Relaxed structures: GaAs/In0.0625Al0.8125Ga0.125As on GaAs(001)

Each layer is strained to the substrate's lattice, and an alloy is one quasirandom cell.

A superlattice of the two layers (Al19As48Ga27In2), relaxed in r2SCAN:
96
Lattice="7.9917 0 0 0 7.9917 0 0 0 34.1349" pbc="T T T"
Ga 3.997 0 0.693
Ga 7.99 0 0.684
Ga 3.997 3.996 0.734
Ga 7.99 3.996 0.692
As 5.995 0 2.105
As 1.988 3.997 2.12
As 6.003 3.996 2.122
As 1.995 7.991 2.104
Ga 1.994 1.995 3.523
Ga 5.996 1.995 3.525
Ga 1.994 5.997 3.525
Ga 5.997 5.997 3.524
As 0 1.996 4.938
As 3.995 1.997 4.934
As 0 5.996 4.939
As 3.995 5.994 4.934
Ga 0 0 6.348
Ga 3.995 0 6.347
Ga 0 3.995 6.348
Ga 3.995 3.996 6.348
As 1.995 0 7.757
As 5.996 0 7.757
As 1.997 3.995 7.762
As 5.994 3.995 7.762
Ga 1.995 1.994 9.172
Ga 5.997 1.994 9.172
Ga 1.995 5.997 9.172
Ga 5.997 5.997 9.172
As 0 1.995 10.592
As 3.996 1.988 10.576
As 0 5.996 10.592
As 3.996 6.004 10.576
Ga 0 0 12.012
Ga 3.996 0 12.005
Ga 0 3.995 12.003
Ga 3.996 3.996 11.962
As 2.002 0 13.427
As 5.99 0 13.426
As 2.021 3.995 13.388
As 5.971 3.995 13.388
Ga 2.02 2.014 14.821
Ga 5.974 2.014 14.82
Ga 2.019 5.977 14.819
Ga 5.973 5.977 14.819
As 0 2.095 16.186
As 0 5.898 16.184
As 3.998 1.999 16.28
As 3.996 5.991 16.277
In 0.001 -0.001 17.695
Al -0.001 3.998 17.696
Al 3.996 3.997 17.703
Al 3.996 7.989 17.7
As 1.995 3.995 19.127
As 5.996 3.994 19.128
As 2.096 0.001 19.212
As 5.9 0.004 19.21
Al 2.011 2.014 20.579
Al 5.981 2.014 20.583
Al 2.011 5.978 20.575
Ga 5.981 5.981 20.582
As 0.001 2.002 21.984
As 3.995 2.01 22.006
As 0.004 5.989 21.986
As 3.991 5.982 22.008
Al 3.997 0.001 23.41
Ga 7.991 0 23.411
Al 3.997 3.995 23.413
Al 7.99 3.994 23.414
As 2.002 0 24.839
As 5.99 0 24.84
As 2.009 3.997 24.818
As 5.983 3.996 24.82
Al 2.014 2.011 26.245
Al 5.979 2.01 26.245
Al 2.013 5.982 26.244
Al 5.979 5.982 26.245
As 0.001 2.094 27.613
As 0 5.9 27.612
As 3.998 1.995 27.697
As 3.996 5.996 27.695
In 0.001 0 29.133
Al 3.996 3.997 29.121
Al 7.991 3.998 29.124
Al 3.996 7.99 29.128
As 1.998 3.995 30.548
As 5.992 3.994 30.549
As 2.1 0.001 30.647
As 5.895 0.004 30.645
Al 2.015 2.02 32.008
Al 5.977 2.021 32.011
Al 2.014 5.971 32.001
Ga 5.976 5.973 32.01
As 0 2.002 33.399
As 3.995 2.021 33.438
As 0.002 5.99 33.401
As 3.991 5.971 33.438
